Relaxed surfaces of La7W4Nb3O30 (R3)

Miller indices refer to the conventional cell with roughly a = 17.1 Å, c = 6.8 Å. A slab's termination, or an adsorbate's site, needn't be the most stable one. Unless it was free, the lattice is the bulk crystal's, which may come from another functional.

A (11-20) slab (14 La, 6 Nb, 60 O and 8 W atoms), relaxed in r2SCAN with the first 50 atoms held:
88
Lattice="6.8864 0 0 2.2955 9.8907 0 0 0 33.5066" pbc="T T F"
O 7.006 8.595 12.11
O 6.9 3.429 12.164
La 4.583 4.945 12.495
W 8.03 4.945 12.495
O 2.331 6.458 12.714
O 2.116 1.374 12.851
O 4.944 7.408 12.948
O 2.445 9.034 13.574
O 2.331 3.999 13.696
Nb 3.492 1.972 13.979
O 6.9 5.417 13.974
La 6.98 1.596 14.142
O 4.677 0.591 14.303
Nb 3.492 7.717 14.328
O 4.944 3.321 14.401
La 6.98 8.047 14.572
O 4.346 5.754 14.908
O 2.116 7.039 15.41
O 4.677 8.688 15.363
O 2.445 1.966 15.496
O 7.006 3.454 15.848
W 5.647 4.685 15.796
La 2.155 4.702 16.111
O 6.972 0.612 16.386
O 6.656 5.947 16.605
O 7.036 8.781 16.98
O 4.525 4.25 17.121
La 2.389 0.248 17.336
Nb 5.788 0.201 17.744
O 4.411 1.477 17.79
O 2.065 3.058 18.138
O 2.229 6.232 18.146
O 4.711 7.732 18.092
O 2.648 9.052 18.701
La 6.746 6.88 19.042
O 6.641 1.685 19.154
W 3.352 7.163 19.184
O 6.82 4.354 19.35
La 4.451 3.253 19.463
W 1.056 2.989 19.636
O 6.922 9.324 19.641
O 2.309 1.045 19.913
O 4.361 5.83 19.873
O 2.05 7.397 20.554
O 2.415 3.65 20.676
O 4.605 8.374 20.729
W 3.439 0 21.061
La 6.879 0 21.061
O 4.626 1.513 21.28
O 6.707 6.319 21.417
O 4.959 5.608 7.929
O 2.505 3.909 8.474
La 7.079 5.198 8.978
Nb 3.607 5.221 9.092
O 2.193 6.537 9.123
O 7.017 2.802 9.447
O 4.414 1.482 9.464
O 6.672 7.864 9.591
O 4.997 4.159 10.179
La 2.153 1.995 10.512
W 5.591 2.236 10.522
O 4.321 6.653 10.628
O 4.527 9.328 10.7
La 2.149 8.167 10.93
W 5.644 7.958 11.038
O 6.603 0.847 11.136
O 2.301 4.405 11.07
O 6.905 5.981 11.348
O 4.345 2.429 11.963
O 7.241 2.478 21.525
O 6.917 8.937 22.241
O 4.782 4.14 22.308
O 2.365 0.456 22.548
La 4.675 6.594 22.638
Nb 8.055 6.899 22.61
O 2.634 8.247 22.928
Nb 5.819 2.743 22.996
O 2.394 5.527 22.979
La 2.361 3.085 23.081
O 6.539 0.743 23.426
O 7.073 3.514 24.028
O 6.93 7.029 24.022
O 4.357 2.109 24.076
W 3.181 9.563 24.445
O 4.566 8.312 24.522
La 6.572 9.655 24.509
O 1.912 0.969 25.107
O 8.84 9.143 25.637

A (10-10) slab (21 La, 9 Nb, 90 O and 12 W atoms), relaxed in r2SCAN with the first 90 atoms held:
132
Lattice="6.8864 0 0 0 17.1312 0 0 0 34.239" pbc="T T F"
W 3.439 8.566 12.174
La 6.879 8.566 12.174
W 1.056 11.866 12.434
La 4.451 12.182 12.417
O 4.626 7.146 12.74
O 2.229 15.42 12.765
O 6.82 13.192 12.869
O 0.149 1.079 13.03
O 0.353 6.206 13.012
O 4.626 9.766 13.12
O 4.74 4.485 13.283
O 2.381 2.867 13.376
O 4.711 16.746 13.469
O 2.309 8.234 13.69
O 2.415 11.919 13.665
O 0.353 10.472 13.798
La 6.746 15.533 13.866
La 4.684 2.077 14.018
O 4.361 14.208 14.061
W 3.352 15.707 14.13
Nb 1.197 1.833 14.347
O 2.415 5.597 14.332
O 2.648 0.453 14.656
O 6.641 8.059 14.667
W 1.056 6.689 14.902
O 6.707 2.915 15.025
Nb 5.788 10.05 15.147
La 4.451 6.547 15.184
O 4.74 11.567 15.153
O 2.05 15.225 15.434
La 2.389 10.213 15.523
O 0.036 0.219 15.606
O 6.707 13.86 15.642
O 4.411 8.922 15.745
O 6.82 5.651 15.832
O 4.361 4.11 16.117
O 4.605 15.983 16.074
O 2.065 7.378 16.234
O 2.05 2.413 16.311
O 0.086 10.373 16.528
O 2.381 12.456 16.507
O 4.605 1.479 16.648
La 4.684 13.407 16.871
Nb 1.197 13.815 16.918
La 2.288 0 17.119
W 5.734 0 17.119
W 3.352 3.301 17.38
La 6.746 3.616 17.362
O 4.525 6.854 17.711
O 0.036 15.711 17.686
O 2.229 4.626 17.814
O 2.445 9.645 17.976
O 2.648 14.772 17.958
O 0.036 1.201 18.065
O 0.149 13.051 18.229
O 4.677 11.433 18.322
O 0.12 8.181 18.415
O 4.711 3.353 18.61
O 4.605 16.8 18.636
O 2.648 1.906 18.743
La 2.155 6.968 18.811
O 6.656 5.643 19.006
La 0.094 10.643 18.963
W 5.647 7.141 19.075
Nb 3.492 10.398 19.293
O 4.711 14.163 19.277
O 4.944 9.019 19.602
O 2.05 16.625 19.613
W 3.352 15.255 19.847
O 2.116 11.481 19.97
Nb 1.197 1.484 20.092
O 0.149 3.001 20.098
La 6.746 15.113 20.129
O 4.346 6.659 20.379
La 4.684 1.647 20.469
O 2.116 5.295 20.587
O 2.331 8.785 20.552
O 6.707 0.356 20.69
O 2.229 14.216 20.778
O 0.014 7.418 21.019
O 6.656 12.676 21.062
O 4.361 15.944 21.179
O 4.346 10.978 21.256
O 2.381 1.808 21.474
O 4.677 3.891 21.452
O 0.014 10.045 21.593
La 0.094 4.841 21.816
Nb 3.492 5.249 21.863
W 1.143 8.566 22.064
La 4.583 8.566 22.064
O 6.571 6.929 7.862
O 4.723 9.671 8.191
O 2.322 8.162 8.417
O 0.32 11.405 8.547
La 4.332 7.045 9.09
W 0.904 7.148 9.116
O 1.886 5.668 9.21
La 2.43 10.519 9.258
Nb 5.856 10.492 9.372
O 0.37 9.033 9.772
O 4.454 11.63 10.058
O 6.513 6.728 10.509
O 4.333 5.216 10.649
O 4.57 8.841 10.654
O 2.356 7.412 11.127
O 2.056 12.521 11.114
O 0.12 4.02 11.446
O 6.59 10.973 11.409
O 2.28 10.02 11.706
Nb 5.774 5.246 11.917
La 2.306 4.9 11.983
La 2.213 12.114 22.28
W 5.645 11.874 22.357
O 2.363 7.173 22.605
O 4.99 6.206 22.85
O 4.49 13.097 22.858
O 2.308 9.76 23.017
O 2.41 4.657 23.204
O 0.093 8.205 23.603
O 0.161 11.969 23.587
O 5.027 10.413 23.659
O 0.031 5.453 24.259
O 4.302 8.02 24.491
W 5.537 6.588 24.821
La 2.066 6.622 24.922
O 2.546 11.503 24.986
Nb 3.6 10.028 25.114
La 0.167 10.114 25.208
O 4.316 5.623 25.649
O 2.154 8.901 25.748
O 6.58 7.374 26.039
O 4.95 10.262 26.322
